Relaxed structures: Pc Ag2ZnSiS4(010) on Pmn21 Ag3AsS4(010)

1 cell of Ag2ZnSiS4(010) on 1 of Ag3AsS4(010), with [100] along [001]; the film is strained by +2.5% and −1.7% in the plane and −0.2% along its normal. The learned potential PET-MAD placed the film on the substrate, for up to three pairs of terminations. DFT then relaxed up to 6 Å on each side of the interface, with the rest of the substrate held and the rest of the film rigid, and the same atoms of each slab alone.

The interface (36 Ag, 8 As, 56 S, 6 Si and 6 Zn atoms), relaxed in r2SCAN+rVV10:
112
Lattice="6.5578 0 0 0 7.7247 0 0 0 60.48" pbc="T T F"
S 6.11 2.111 7.445
S 6.107 5.625 7.456
Ag 3.902 1.764 8.408
Ag 3.897 5.954 8.416
S 2.41 3.859 8.512
As 0.218 3.866 8.573
Ag 6.388 0.009 8.865
S 2.48 0.001 9.384
S 5.896 3.863 10.612
Ag 3.288 3.86 10.919
As 3.469 0 11.348
S 5.658 7.723 11.314
Ag 0.336 2.116 12.111
Ag 0.336 5.609 12.111
S 2.789 1.781 12.417
S 2.789 5.944 12.417
S 6.068 2.081 14.544
S 6.068 5.644 14.544
Ag 3.615 1.747 14.85
Ag 3.615 5.978 14.85
As 0.188 3.862 15.647
S 2.372 3.862 15.652
Ag 6.533 0 15.907
S 2.553 0 16.289
S 5.832 3.862 17.639
Ag 3.254 3.862 18.021
As 3.467 0 18.281
S 5.651 0 18.276
Ag 0.336 2.116 19.078
Ag 0.336 5.609 19.078
S 2.789 1.781 19.384
S 2.789 5.944 19.384
S 6.068 2.081 21.511
S 6.068 5.644 21.511
Ag 3.615 1.747 21.817
Ag 3.615 5.978 21.817
As 0.188 3.862 22.613
S 2.372 3.862 22.618
Ag 6.533 0 22.873
S 2.553 0 23.256
S 5.832 3.862 24.605
Ag 3.254 3.862 24.987
As 3.467 0 25.247
S 5.651 0 25.242
Ag 0.336 2.116 26.044
Ag 0.336 5.609 26.044
S 2.789 1.781 26.35
S 2.789 5.944 26.35
S 6.068 2.081 28.477
S 6.068 5.644 28.477
Ag 3.609 1.728 28.792
Ag 3.602 6.056 28.807
As 0.185 3.861 29.584
S 2.374 3.881 29.582
Ag 6.459 7.723 29.829
S 2.522 0.046 30.281
S 5.79 3.839 31.556
Ag 3.157 3.865 31.987
As 3.506 7.692 32.241
S 5.681 7.715 32.232
Ag 0.345 5.502 33.014
Ag 0.301 2.163 33.102
S 2.801 5.946 33.338
S 2.792 1.777 33.365
S 5.922 2.151 35.499
S 6.209 5.646 35.455
Zn 3.595 1.916 35.618
Ag 3.767 5.753 35.756
S 2.368 3.747 36.314
Si 0.224 3.885 36.444
Ag 0.304 0.092 36.658
S 2.829 0.102 36.817
S 6.141 3.872 38.485
Ag 3.615 3.95 38.552
Si 3.519 0.002 38.84
S 5.651 7.598 38.913
Zn 0.266 5.739 39.674
S 2.619 5.998 39.702
Ag 0.438 1.836 39.759
S 2.917 1.787 39.844
S 6.168 5.628 41.924
Ag 3.672 5.791 42.045
Zn 3.569 1.915 42.09
S 5.912 2.135 42.069
S 2.376 3.76 42.854
Si 0.244 3.862 42.946
Ag 0.308 0.052 43.184
S 2.841 0.092 43.323
S 6.12 3.954 44.967
Ag 3.586 3.908 45.106
Si 3.523 7.722 45.344
S 5.653 7.616 45.432
Ag 0.389 1.92 46.237
Zn 0.292 5.776 46.201
S 2.635 5.994 46.218
S 2.886 1.761 46.368
S 6.186 5.649 48.443
Zn 3.523 1.868 48.624
S 5.884 2.095 48.576
Ag 3.689 5.757 48.557
S 2.358 3.748 49.332
Si 0.227 3.836 49.412
Ag 0.313 0.062 49.84
S 2.878 0.04 49.871
S 6.07 3.991 51.425
Ag 3.472 3.808 51.675
Si 3.505 0.029 51.953
Zn 0.539 5.927 52.047
Ag 0.702 1.948 52.244
S 5.672 7.689 52.165
S 2.656 5.979 52.796
S 2.991 1.728 53.042

The strained slab of Pc Ag2ZnSiS4(010) alone (12 Ag, 24 S, 6 Si and 6 Zn atoms), relaxed in r2SCAN+rVV10:
48
Lattice="6.5578 0 0 0 7.7247 0 0 0 32" pbc="T T F"
S 6.264 5.59 7.115
S 5.933 2.114 7.355
Ag 3.979 5.806 7.91
S 2.393 3.832 7.995
Zn 3.812 2.068 8.115
Si 0.219 3.89 8.212
Ag 0.201 7.68 8.458
S 2.788 0.119 8.718
Ag 3.587 3.909 10.317
S 6.146 3.902 10.288
Si 3.504 7.691 10.732
S 5.639 7.609 10.805
Zn 0.253 5.733 11.528
Ag 0.412 1.895 11.595
S 2.619 5.945 11.571
S 2.901 1.771 11.713
S 6.175 5.622 13.789
S 5.919 2.128 13.934
Ag 3.679 5.785 13.911
Zn 3.576 1.908 13.956
S 2.383 3.753 14.719
Si 0.251 3.855 14.811
Ag 0.315 0.046 15.049
S 2.848 0.085 15.189
S 6.127 3.948 16.833
Ag 3.593 3.901 16.971
Si 3.53 7.715 17.21
S 5.66 7.609 17.297
Ag 0.396 1.914 18.103
Zn 0.299 5.769 18.066
S 2.642 5.987 18.084
S 2.893 1.755 18.234
S 6.193 5.643 20.308
S 5.891 2.088 20.442
Ag 3.696 5.75 20.423
Zn 3.53 1.862 20.49
S 2.365 3.741 21.197
Si 0.234 3.829 21.277
S 2.885 0.034 21.736
Ag 0.32 0.055 21.705
S 6.077 3.984 23.29
Ag 3.479 3.801 23.541
Si 3.512 0.022 23.819
Zn 0.546 5.92 23.913
S 5.679 7.682 24.031
Ag 0.709 1.942 24.109
S 2.663 5.972 24.662
S 2.998 1.721 24.908
